Relaxed crystal structures

Rh2Si3Bi (R-3m), relaxed in r2SCAN:
{"group": "R-3m", "cell": {"a": 3.986, "c": 23.555}, "sites": [["Rh", "6c", 0, 0, 0.3686], ["Si", "3a", 0, 0, 0], ["Si", "6c", 0, 0, 0.258], ["Bi", "3b", 0, 0, 0.5]]}

Rh2Si3Bi (P21/m), relaxed in r2SCAN:
{"group": "P2_1/m", "cell": {"a": 10.189, "b": 3.651, "c": 5.626, "beta": 94.2}, "sites": [["Rh", "2e", -0.0105, 0.75, 0.3084], ["Rh", "2e", 0.2788, 0.25, 0.949], ["Si", "2e", 0.073, 0.25, 0.104], ["Si", "2e", 0.1775, 0.75, 0.635], ["Si", "2e", 0.2387, 0.75, 0.2303], ["Bi", "2e", 0.4701, 0.75, 0.751]]}

Rh2Si3Bi (P21/m), relaxed in r2SCAN:
{"group": "P2_1/m", "cell": {"a": 6.183, "b": 3.612, "c": 9.74, "beta": 95.18}, "sites": [["Rh", "2e", 0.1572, 0.25, 0.1077], ["Rh", "2e", 0.809, 0.25, 0.5024], ["Si", "2e", 0.0595, 0.25, 0.3357], ["Si", "2e", 0.4242, 0.25, 0.5817], ["Si", "2e", 0.7007, 0.25, 0.7589], ["Bi", "2e", 0.7101, 0.25, 0.0959]]}

Rh2Si3Bi (P21/m), relaxed in r2SCAN:
{"group": "P2_1/m", "cell": {"a": 60.269, "b": 3.725, "c": 5.624, "beta": 90.34}, "sites": [["Rh", "2e", 0.01, 0.25, 0.1864], ["Rh", "2e", 0.056, 0.75, 0.6253], ["Rh", "2e", 0.0568, 0.25, 0.0049], ["Rh", "2e", 0.1029, 0.75, 0.4435], ["Rh", "2e", 0.1228, 0.25, 0.8164], ["Rh", "2e", 0.1688, 0.75, 0.2551], ["Rh", "2e", 0.1697, 0.25, 0.6354], ["Rh", "2e", 0.2154, 0.75, 0.0763], ["Rh", "2e", 0.2356, 0.25, 0.4465], ["Rh", "2e", 0.2804, 0.75, 0.8842], ["Rh", "2e", 0.2821, 0.25, 0.2655], ["Rh", "2e", 0.3266, 0.75, 0.7254], ["Si", "2e", 0.0156, 0.75, 0.4784], ["Si", "2e", 0.0283, 0.75, 0.9326], ["Si", "2e", 0.044, 0.25, 0.4043], ["Si", "2e", 0.0688, 0.75, 0.226], ["Si", "2e", 0.0846, 0.25, 0.6975], ["Si", "2e", 0.0973, 0.25, 0.1517], ["Si", "2e", 0.1284, 0.75, 0.1085], ["Si", "2e", 0.1411, 0.75, 0.5625], ["Si", "2e", 0.1568, 0.25, 0.0341], ["Si", "2e", 0.1816, 0.75, 0.8559], ["Si", "2e", 0.1974, 0.25, 0.3276], ["Si", "2e", 0.2103, 0.25, 0.7834], ["Si", "2e", 0.2411, 0.75, 0.7398], ["Si", "2e", 0.2537, 0.75, 0.1963], ["Si", "2e", 0.2698, 0.25, 0.6612], ["Si", "2e", 0.2953, 0.75, 0.4854], ["Si", "2e", 0.31, 0.25, 0.9604], ["Si", "2e", 0.324, 0.25, 0.426], ["Bi", "2e", 0.3555, 0.25, 1.036], ["Bi", "2e", 0.3707, 0.75, 0.5254], ["Bi", "2e", 0.4184, 0.25, 0.2553], ["Bi", "2e", 0.4199, 0.75, 0.7859], ["Bi", "2e", 0.4706, 0.25, 0.2566], ["Bi", "2e", 0.473, 0.75, 0.7462]]}

Rh2Si3Bi (P21/m), relaxed in r2SCAN:
{"group": "P2_1/m", "cell": {"a": 61.869, "b": 3.58, "c": 5.889, "beta": 90.61}, "sites": [["Rh", "2e", 0.0098, 0.25, 0.1898], ["Rh", "2e", 0.053, 0.75, 0.6221], ["Rh", "2e", 0.0537, 0.25, 0.0135], ["Rh", "2e", 0.0984, 0.75, 0.5188], ["Rh", "2e", 0.0992, 0.25, 0.1274], ["Rh", "2e", 0.1422, 0.75, 0.7043], ["Rh", "2e", 0.162, 0.25, 0.3294], ["Rh", "2e", 0.2046, 0.75, 0.9052], ["Rh", "2e", 0.2063, 0.25, 0.5137], ["Rh", "2e", 0.2492, 0.75, 1.0151], ["Rh", "2e", 0.2526, 0.25, 0.4081], ["Rh", "2e", 0.2924, 0.75, 0.8832], ["Si", "2e", 0.015, 0.75, 0.4839], ["Si", "2e", 0.0274, 0.75, 0.9325], ["Si", "2e", 0.0435, 0.25, 0.3917], ["Si", "2e", 0.0707, 0.75, 0.234], ["Si", "2e", 0.0816, 0.25, 0.7357], ["Si", "2e", 0.1087, 0.75, 0.8993], ["Si", "2e", 0.1248, 0.25, 0.4435], ["Si", "2e", 0.1373, 0.25, 0.9979], ["Si", "2e", 0.1672, 0.75, 0.0364], ["Si", "2e", 0.1796, 0.75, 0.5901], ["Si", "2e", 0.1959, 0.25, 0.134], ["Si", "2e", 0.2231, 0.75, 0.3006], ["Si", "2e", 0.2343, 0.25, 0.7941], ["Si", "2e", 0.2626, 0.75, 0.6364], ["Si", "2e", 0.2773, 0.25, 0.0993], ["Si", "2e", 0.2924, 0.25, 0.593], ["Si", "2e", 0.3236, 0.75, 0.1163], ["Si", "2e", 0.3236, 0.25, 0.3657], ["Bi", "2e", 0.3662, 0.75, 1.0063], ["Bi", "2e", 0.3638, 0.25, 0.5527], ["Bi", "2e", 0.4226, 0.25, 0.0394], ["Bi", "2e", 0.422, 0.75, 0.5205], ["Bi", "2e", 0.4718, 0.25, 0.0227], ["Bi", "2e", 0.4709, 0.75, 0.5452]]}

Rh2Si3Bi (Pm), relaxed in r2SCAN:
{"group": "Pm", "cell": {"a": 67.117, "b": 3.588, "c": 5.883, "beta": 87.28}, "sites": [["Rh", "1a", 0.009, 0, 0.189], ["Rh", "1b", 0.0488, 0.5, 0.5949], ["Rh", "1a", 0.0495, 0, -0.0141], ["Rh", "1b", 0.0907, 0.5, 0.4636], ["Rh", "1a", 0.0915, 0, 0.072], ["Rh", "1b", 0.1312, 0.5, 0.6223], ["Rh", "1a", 0.1494, 0, 0.2365], ["Rh", "1b", 0.1886, 0.5, 0.7849], ["Rh", "1a", 0.1903, 0, 0.3923], ["Rh", "1b", 0.2297, 0.5, 0.8702], ["Rh", "1a", 0.2331, 0, 0.2578], ["Rh", "1b", 0.2699, 0.5, 0.709], ["Rh", "1b", 0.9909, 0.5, 0.8214], ["Rh", "1a", 0.9511, 0, 0.4161], ["Rh", "1b", 0.9504, 0.5, 1.0251], ["Rh", "1a", 0.9092, 0, 0.5462], ["Rh", "1b", 0.9085, 0.5, 0.9383], ["Rh", "1a", 0.8687, 0, 0.3869], ["Rh", "1b", 0.8506, 0.5, 0.7758], ["Rh", "1a", 0.8109, 0, 0.2199], ["Rh", "1b", 0.8102, 0.5, 0.6127], ["Rh", "1a", 0.7695, 0, 0.1482], ["Rh", "1b", 0.7691, 0.5, 0.7487], ["Rh", "1a", 0.7292, 0, 0.2816], ["Rh", "1b", 0.7273, 0.5, 0.6752], ["Rh", "1a", 0.6891, 0, 1.1738], ["Si", "1b", 0.0138, 0.5, 0.4799], ["Si", "1b", 0.0252, 0.5, 0.9211], ["Si", "1a", 0.0401, 0, 0.3708], ["Si", "1b", 0.0651, 0.5, 0.1957], ["Si", "1a", 0.0752, 0, 0.6905], ["Si", "1b", 0.1002, 0.5, 0.8383], ["Si", "1a", 0.1151, 0, 0.3729], ["Si", "1a", 0.1265, 0, 0.9191], ["Si", "1b", 0.1541, 0.5, -0.0603], ["Si", "1b", 0.1656, 0.5, 0.4849], ["Si", "1a", 0.1805, 0, 0.0189], ["Si", "1b", 0.2056, 0.5, 0.1698], ["Si", "1a", 0.2159, 0, 0.6593], ["Si", "1b", 0.2416, 0.5, 0.4844], ["Si", "1a", 0.2557, 0, -0.0708], ["Si", "1a", 0.268, 0, 0.4167], ["Si", "1b", 0.2966, 0.5, -0.0434], ["Si", "1a", 0.2983, 0, 0.1997], ["Si", "1b", 0.3242, 0.5, 0.6909], ["Si", "1a", 0.3246, 0, 0.4474], ["Si", "1b", 0.3512, 0.5, -0.0701], ["Si", "1a", 0.3514, 0, 0.1768], ["Si", "1a", 0.9861, 0, 0.5308], ["Si", "1a", 0.9747, 0, 0.0897], ["Si", "1b", 0.9598, 0.5, 0.6402], ["Si", "1a", 0.9347, 0, 0.8149], ["Si", "1b", 0.9246, 0.5, 0.3193], ["Si", "1a", 0.8996, 0, 0.1716], ["Si", "1b", 0.8848, 0.5, 0.638], ["Si", "1b", 0.8733, 0.5, 0.0907], ["Si", "1a", 0.8455, 0, 1.0698], ["Si", "1a", 0.8341, 0, 0.5212], ["Si", "1b", 0.8189, 0.5, 0.9882], ["Si", "1a", 0.7937, 0, 0.842], ["Si", "1b", 0.7828, 0.5, 0.3593], ["Si", "1a", 0.7554, 0, 0.5385], ["Si", "1b", 0.744, 0.5, 1.048], ["Si", "1a", 0.7177, 0, 0.9102], ["Si", "1b", 0.705, 0.5, 0.3587], ["Bi", "1b", 0.3903, 0.5, 0.7615], ["Bi", "1a", 0.3899, 0, 0.2918], ["Bi", "1b", 0.6833, 0.5, 0.8005], ["Bi", "1a", 0.6477, 0, 0.2278], ["Bi", "1b", 0.6346, 0.5, 0.6608], ["Bi", "1a", 0.5909, 0, 0.1119], ["Bi", "1b", 0.589, 0.5, 0.5784], ["Bi", "1a", 0.5447, 0, 0.1357], ["Bi", "1b", 0.5391, 0.5, 0.6687], ["Bi", "1a", 0.491, 0, 0.1963], ["Bi", "1b", 0.4906, 0.5, 0.6789], ["Bi", "1a", 0.4454, 0, 0.2048], ["Bi", "1b", 0.4423, 0.5, 0.7421]]}

Rh2Si3Bi (Pm), relaxed in r2SCAN:
{"group": "Pm", "cell": {"a": 61.091, "b": 3.61, "c": 5.862, "beta": 90.54}, "sites": [["Rh", "1a", 0.0098, 0, 0.189], ["Rh", "1b", 0.0535, 0.5, 0.62], ["Rh", "1a", 0.0542, 0, 0.0111], ["Rh", "1b", 0.0994, 0.5, 0.5155], ["Rh", "1a", 0.1002, 0, 0.1247], ["Rh", "1b", 0.1438, 0.5, 0.7018], ["Rh", "1a", 0.1638, 0, 0.3278], ["Rh", "1b", 0.2068, 0.5, 0.9022], ["Rh", "1a", 0.2086, 0, 0.5109], ["Rh", "1b", 0.2519, 0.5, 1.0151], ["Rh", "1a", 0.2555, 0, 0.4038], ["Rh", "1b", 0.296, 0.5, 0.8786], ["Rh", "1b", 0.99, 0.5, 0.8098], ["Rh", "1a", 0.9463, 0, 0.3789], ["Rh", "1b", 0.9456, 0.5, 0.9878], ["Rh", "1a", 0.9003, 0, 0.4832], ["Rh", "1b", 0.8997, 0.5, 0.8742], ["Rh", "1a", 0.856, 0, 0.2968], ["Rh", "1b", 0.8361, 0.5, 0.6718], ["Rh", "1a", 0.7926, 0, 0.0946], ["Rh", "1b", 0.7917, 0.5, 0.4855], ["Rh", "1a", 0.747, 0, -0.0195], ["Rh", "1b", 0.7455, 0.5, 0.5898], ["Rh", "1a", 0.7027, 0, 0.148], ["Si", "1b", 0.0151, 0.5, 0.4821], ["Si", "1b", 0.0277, 0.5, 0.9318], ["Si", "1a", 0.0439, 0, 0.3914], ["Si", "1b", 0.0712, 0.5, 0.2307], ["Si", "1a", 0.0824, 0, 0.7318], ["Si", "1b", 0.1097, 0.5, 0.8979], ["Si", "1a", 0.126, 0, 0.4418], ["Si", "1a", 0.1386, 0, 0.9944], ["Si", "1b", 0.1689, 0.5, 0.0348], ["Si", "1b", 0.1815, 0.5, 0.5864], ["Si", "1a", 0.1978, 0, 0.1297], ["Si", "1b", 0.2252, 0.5, 0.2985], ["Si", "1a", 0.2365, 0, 0.7957], ["Si", "1b", 0.2646, 0.5, 0.6358], ["Si", "1a", 0.2801, 0, 0.0873], ["Si", "1a", 0.2932, 0, 0.5868], ["Si", "1b", 0.3241, 0.5, 0.157], ["Si", "1a", 0.3266, 0, 0.3936], ["Si", "1b", 0.3532, 0.5, 0.9052], ["Si", "1a", 0.3543, 0, 0.6643], ["Si", "1a", 0.9847, 0, 0.5168], ["Si", "1a", 0.9721, 0, 0.067], ["Si", "1b", 0.9558, 0.5, 0.6075], ["Si", "1a", 0.9285, 0, 0.7682], ["Si", "1b", 0.9174, 0.5, 0.2669], ["Si", "1a", 0.8901, 0, 0.1008], ["Si", "1b", 0.8738, 0.5, 0.5572], ["Si", "1b", 0.8612, 0.5, 0.0045], ["Si", "1a", 0.8309, 0, 0.9638], ["Si", "1a", 0.8183, 0, 0.4112], ["Si", "1b", 0.8019, 0.5, 0.8678], ["Si", "1a", 0.7747, 0, 0.7], ["Si", "1b", 0.7633, 0.5, 0.2033], ["Si", "1a", 0.7353, 0, 0.3614], ["Si", "1b", 0.7209, 0.5, 0.9094], ["Si", "1b", 0.7065, 0.5, 0.441], ["Bi", "1b", 0.3958, 0.5, 1.0646], ["Bi", "1a", 0.3962, 0, 0.5264], ["Bi", "1b", 0.6759, 0.5, 0.8177], ["Bi", "1a", 0.6601, 0, 0.3325], ["Bi", "1b", 0.6121, 0.5, 0.623], ["Bi", "1a", 0.6122, 0, 0.0877], ["Bi", "1b", 0.562, 0.5, 0.6329], ["Bi", "1a", 0.559, 0, 0.1072], ["Bi", "1b", 0.5036, 0.5, 0.5639], ["Bi", "1a", 0.5035, 0, 0.0805], ["Bi", "1b", 0.4539, 0.5, 0.5781], ["Bi", "1a", 0.4518, 0, 1.0505]]}

Rh2Si3Bi (P-3m1), relaxed in r2SCAN:
{"group": "P-3m1", "cell": {"a": 3.755, "c": 106.164}, "sites": [["Rh", "2d", "1/3", "2/3", 0.0162], ["Rh", "2d", "1/3", "2/3", 0.0417], ["Rh", "2d", "2/3", "1/3", 0.0741], ["Rh", "2d", "2/3", "1/3", 0.0997], ["Rh", "2d", "1/3", "2/3", 0.132], ["Rh", "2d", "1/3", "2/3", 0.1576], ["Rh", "2d", "2/3", "1/3", 0.19], ["Rh", "2d", "2/3", "1/3", 0.2155], ["Rh", "2d", "1/3", "2/3", 0.2479], ["Rh", "2d", "1/3", "2/3", 0.2734], ["Rh", "2d", "2/3", "1/3", 0.3057], ["Rh", "2d", "2/3", "1/3", 0.3312], ["Si", "2d", "2/3", "1/3", 0.0066], ["Si", "2c", 0, 0, 0.029], ["Si", "2d", "2/3", "1/3", 0.0513], ["Si", "2d", "1/3", "2/3", 0.0646], ["Si", "2c", 0, 0, 0.0869], ["Si", "2d", "1/3", "2/3", 0.1092], ["Si", "2d", "2/3", "1/3", 0.1225], ["Si", "2c", 0, 0, 0.1448], ["Si", "2d", "2/3", "1/3", 0.1672], ["Si", "2d", "1/3", "2/3", 0.1804], ["Si", "2c", 0, 0, 0.2027], ["Si", "2d", "1/3", "2/3", 0.2251], ["Si", "2d", "2/3", "1/3", 0.2383], ["Si", "2c", 0, 0, 0.2606], ["Si", "2d", "2/3", "1/3", 0.2829], ["Si", "2d", "1/3", "2/3", 0.2962], ["Si", "2c", 0, 0, 0.3185], ["Si", "2d", "1/3", "2/3", 0.339], ["Bi", "2d", "2/3", "1/3", 0.3576], ["Bi", "2c", 0, 0, 0.3899], ["Bi", "2d", "1/3", "2/3", 0.4108], ["Bi", "2d", "2/3", "1/3", 0.4389], ["Bi", "2c", 0, 0, 0.4609], ["Bi", "2d", "1/3", "2/3", 0.4892]]}

Rh2Si3Bi (P2/m), relaxed in r2SCAN:
{"group": "P2/m", "cell": {"a": 61.176, "b": 3.592, "c": 5.896, "beta": 92.12}, "sites": [["Rh", "2m", 0.3291, 0, 0.9316], ["Rh", "2n", 0.2863, 0.5, 0.4757], ["Rh", "2m", 0.2847, 0, 1.0837], ["Rh", "2n", 0.2402, 0.5, 0.5659], ["Rh", "2m", 0.2391, 0, 0.9572], ["Rh", "2n", 0.1958, 0.5, 0.3687], ["Rh", "2m", 0.1758, 0, 0.7375], ["Rh", "2n", 0.1328, 0.5, 0.1507], ["Rh", "2m", 0.1311, 0, 0.5423], ["Rh", "2n", 0.0876, 0.5, 1.026], ["Rh", "2m", 0.0844, 0, 0.6343], ["Rh", "2n", 0.0438, 0.5, 0.152], ["Si", "2n", 0.3253, 0.5, 0.6361], ["Si", "2n", 0.3107, 0.5, 0.1635], ["Si", "2m", 0.2966, 0, 0.7082], ["Si", "2n", 0.2684, 0.5, 0.8557], ["Si", "2m", 0.2572, 0, 0.3561], ["Si", "2n", 0.2298, 0.5, 0.1825], ["Si", "2m", 0.2134, 0, 0.634], ["Si", "2m", 0.2008, 0, 1.0768], ["Si", "2n", 0.1707, 0.5, 1.0295], ["Si", "2n", 0.1581, 0.5, 0.4731], ["Si", "2m", 0.1417, 0, 0.9248], ["Si", "2n", 0.1142, 0.5, 0.75], ["Si", "2m", 0.103, 0, 0.2508], ["Si", "2n", 0.0748, 0.5, 0.401], ["Si", "2m", 0.0594, 0, 0.9404], ["Si", "2m", 0.046, 0, 0.4433], ["Si", "2n", 0.0145, 0.5, 0.8773], ["Si", "2m", 0.0136, 0, 0.6401], ["Bi", "2n", 0.3555, 0.5, 0.2667], ["Bi", "2m", 0.3722, 0, 0.7632], ["Bi", "2n", 0.4207, 0.5, 0.485], ["Bi", "2m", 0.4188, 0, 1.0138], ["Bi", "2n", 0.4707, 0.5, 0.4882], ["Bi", "2m", 0.4742, 0, 0.9765]]}

Rh3Si5 (P2/m), no spin, relaxed in r2SCAN:
{"group": "P2/m", "cell": {"a": 22.58, "b": 3.544, "c": 6.111, "beta": 90.39}, "sites": [["Rh", "2m", 0.4649, 0, 0.6694], ["Rh", "2n", 0.3592, 0.5, 0.1195], ["Rh", "2m", 0.3475, 0, 0.509], ["Rh", "2n", 0.2362, 0.5, 0.0034], ["Rh", "2m", 0.2227, 0, 0.6087], ["Rh", "2n", 0.1164, 0.5, 0.1338], ["Si", "2n", 0.4531, 0.5, 0.9331], ["Si", "2n", 0.4318, 0.5, 0.4149], ["Si", "2m", 0.3778, 0, 0.8798], ["Si", "2n", 0.3031, 0.5, 0.7098], ["Si", "2m", 0.2783, 0, 0.2208], ["Si", "2n", 0.1993, 0.5, 0.3724], ["Si", "2m", 0.159, 0, 0.922], ["Si", "2m", 0.1213, 0, 0.4246], ["Si", "2n", 0.0379, 0.5, 0.8695], ["Si", "2m", 0.0357, 0, 0.6349]]}

Rh3Si5 (C2/m), no spin, relaxed in r2SCAN:
{"group": "C2/m", "cell": {"a": 45.194, "b": 3.598, "c": 5.954, "beta": 90.57}, "sites": [["Rh", "4i", 0.2363, 0, 0.6873], ["Rh", "4i", 0.6787, 0, 0.1127], ["Rh", "4i", 0.1762, 0, 0.5061], ["Rh", "4i", 0.6177, 0, 0.0016], ["Rh", "4i", 0.1131, 0, 0.6095], ["Rh", "4i", 0.5586, 0, 0.1384], ["Si", "4i", 0.7298, 0, 0.9808], ["Si", "4i", 0.7126, 0, 0.4281], ["Si", "4i", 0.1905, 0, 0.884], ["Si", "4i", 0.6533, 0, 0.7176], ["Si", "4i", 0.1386, 0, 0.2221], ["Si", "4i", 0.6004, 0, 0.3788], ["Si", "4i", 0.0798, 0, 0.924], ["Si", "4i", 0.0615, 0, 0.4271], ["Si", "4i", 0.5192, 0, 0.8706], ["Si", "4i", 0.0181, 0, 0.636]]}

Rh2Si3Bi (P1), relaxed in r2SCAN:
{"group": "P1", "cell": {"a": 61.146, "b": 3.603, "c": 5.88, "alpha": 90.02, "beta": 90.78, "gamma": 90.04}, "sites": [["Rh", "1a", 0.0098, 0, 0.189], ["Rh", "1a", 0.0534, 0.5006, 0.622], ["Rh", "1a", 0.0541, 0.0007, 0.0136], ["Rh", "1a", 0.0993, 0.5013, 0.5201], ["Rh", "1a", 0.1001, 0.0012, 0.1288], ["Rh", "1a", 0.1436, 0.5017, 0.7078], ["Rh", "1a", 0.1636, 0.002, 0.3341], ["Rh", "1a", 0.2066, 0.5025, 0.9109], ["Rh", "1a", 0.2083, 0.0025, 0.5193], ["Rh", "1a", 0.2517, 0.5031, 0.0252], ["Rh", "1a", 0.2552, 0.0032, 0.4152], ["Rh", "1a", 0.2956, 0.5036, 0.8893], ["Rh", "1a", 0.99, 0.4998, 0.8087], ["Rh", "1a", 0.9464, -0.0008, 0.3757], ["Rh", "1a", 0.9457, 0.4991, 0.9842], ["Rh", "1a", 0.9005, -0.0015, 0.4776], ["Rh", "1a", 0.8997, 0.4986, 0.8689], ["Rh", "1a", 0.8561, -0.0019, 0.29], ["Rh", "1a", 0.8363, 0.4979, 0.6643], ["Rh", "1a", 0.7929, -0.0027, 0.0853], ["Rh", "1a", 0.7919, 0.4974, 0.4766], ["Rh", "1a", 0.7473, -0.003, 0.9697], ["Rh", "1a", 0.7458, 0.4969, 0.5784], ["Rh", "1a", 0.7029, -0.0042, 0.1327], ["Si", "1a", 0.015, 0.5001, 0.4825], ["Si", "1a", 0.0276, 0.5002, 0.9325], ["Si", "1a", 0.0439, 0.0004, 0.3925], ["Si", "1a", 0.0712, 0.5009, 0.234], ["Si", "1a", 0.0823, 0.0011, 0.7358], ["Si", "1a", 0.1096, 0.5013, 0.902], ["Si", "1a", 0.1259, 0.0015, 0.4468], ["Si", "1a", 0.1385, 0.0017, 1.0004], ["Si", "1a", 0.1687, 0.502, 0.0415], ["Si", "1a", 0.1813, 0.5023, 0.5943], ["Si", "1a", 0.1977, 0.0025, 0.1384], ["Si", "1a", 0.2251, 0.5027, 0.3078], ["Si", "1a", 0.2363, 0.0029, 0.8043], ["Si", "1a", 0.2645, 0.5034, 0.6464], ["Si", "1a", 0.2797, 0.0037, 0.1007], ["Si", "1a", 0.2933, 0.0036, 0.6005], ["Si", "1a", 0.3238, 0.5019, 0.1658], ["Si", "1a", 0.3261, 0.0028, 0.4003], ["Si", "1a", 0.3515, 0.5031, 0.9094], ["Si", "1a", 0.3537, 0.0022, 0.6719], ["Si", "1a", 0.9848, -0.0003, 0.5152], ["Si", "1a", 0.9722, -0.0004, 0.0652], ["Si", "1a", 0.9559, 0.4994, 0.6052], ["Si", "1a", 0.9286, -0.0011, 0.7638], ["Si", "1a", 0.9175, 0.4987, 0.2621], ["Si", "1a", 0.8902, -0.0015, 0.0957], ["Si", "1a", 0.8739, 0.4983, 0.5511], ["Si", "1a", 0.8613, 0.4981, -0.0024], ["Si", "1a", 0.8311, -0.0022, 0.9562], ["Si", "1a", 0.8185, -0.0024, 0.4027], ["Si", "1a", 0.8022, 0.4974, 0.8585], ["Si", "1a", 0.7749, -0.0028, 0.6902], ["Si", "1a", 0.7636, 0.4972, 0.1935], ["Si", "1a", 0.7354, -0.0033, 0.349], ["Si", "1a", 0.7214, 0.4965, 0.8971], ["Si", "1a", 0.7068, 0.4961, 0.4276], ["Bi", "1a", 0.3966, 0.5733, 0.0668], ["Bi", "1a", 0.396, 0.9703, 0.5502], ["Bi", "1a", 0.6765, 0.4937, 0.8062], ["Bi", "1a", 0.66, 0.9958, 0.3134], ["Bi", "1a", 0.6107, 0.3871, 0.5969], ["Bi", "1a", 0.6127, 0.0076, 0.0912], ["Bi", "1a", 0.5608, 0.4201, 0.6049], ["Bi", "1a", 0.5569, 0.7835, 0.1022], ["Bi", "1a", 0.5039, 0.1778, 0.5906], ["Bi", "1a", 0.5055, -0.1949, 0.0927], ["Bi", "1a", 0.4542, 0.2209, 0.5871], ["Bi", "1a", 0.45, 0.5792, 0.082]]}

Rh3Si5 (C2/m), no spin, relaxed in r2SCAN:
{"group": "C2/m", "cell": {"a": 45.489, "b": 3.581, "c": 5.878, "beta": 90.18}, "sites": [["Rh", "4i", 0.2369, 0, 0.1907], ["Rh", "4i", 0.6774, 0, 0.61], ["Rh", "4i", 0.1777, 0, 0.0006], ["Rh", "4i", 0.6148, 0, 0.5066], ["Rh", "4i", 0.1172, 0, 0.1146], ["Rh", "4i", 0.5559, 0, 0.7012], ["Si", "4i", 0.7294, 0, 0.4808], ["Si", "4i", 0.7126, 0, 0.9255], ["Si", "4i", 0.1904, 0, 0.3825], ["Si", "4i", 0.6534, 0, 0.2262], ["Si", "4i", 0.1379, 0, 0.7252], ["Si", "4i", 0.6014, 0, 0.8903], ["Si", "4i", 0.0764, 0, 0.4097], ["Si", "4i", 0.0637, 0, 0.0081], ["Si", "4i", 0.5036, 0, 0.811], ["Si", "4i", 0.0221, 0, 0.5974]]}

Rh2Si3Bi (P21/m), relaxed in r2SCAN:
{"group": "P2_1/m", "cell": {"a": 7.148, "b": 3.793, "c": 31.949, "beta": 94.9}, "sites": [["Rh", "2e", 0.0372, 0.25, 0.1824], ["Rh", "2e", 0.1932, 0.25, 0.7214], ["Rh", "2e", 0.3319, 0.25, 0.3548], ["Rh", "2e", 0.3726, 0.25, 0.546], ["Rh", "2e", 0.4641, 0.25, 0.1927], ["Rh", "2e", 0.7427, 0.25, 0.3466], ["Rh", "2e", 0.7782, 0.25, 0.7136], ["Rh", "2e", 0.9343, 0.25, 0.5565], ["Si", "2e", -0.0067, 0.25, 0.7772], ["Si", "2e", 0.0265, 0.25, 0.3124], ["Si", "2e", 0.0555, 0.25, 0.3937], ["Si", "2e", 0.1149, 0.25, 0.4915], ["Si", "2e", 0.1923, 0.25, 0.6079], ["Si", "2e", 0.2509, 0.25, 0.2427], ["Si", "2e", 0.4678, 0.25, 0.68], ["Si", "2e", 0.496, 0.25, 0.7617], ["Si", "2e", 0.5791, 0.25, 0.4097], ["Si", "2e", 0.6404, 0.25, 0.5049], ["Si", "2e", 0.6678, 0.25, 0.5967], ["Si", "2e", 0.7669, 0.25, 0.2283], ["Bi", "2e", 0.4128, 0.25, 0.9512], ["Bi", "2e", 0.7064, 0.25, 0.1272], ["Bi", "2e", 0.745, 0.25, 0.8635], ["Bi", "2e", 0.9951, 0.25, 0.9624]]}
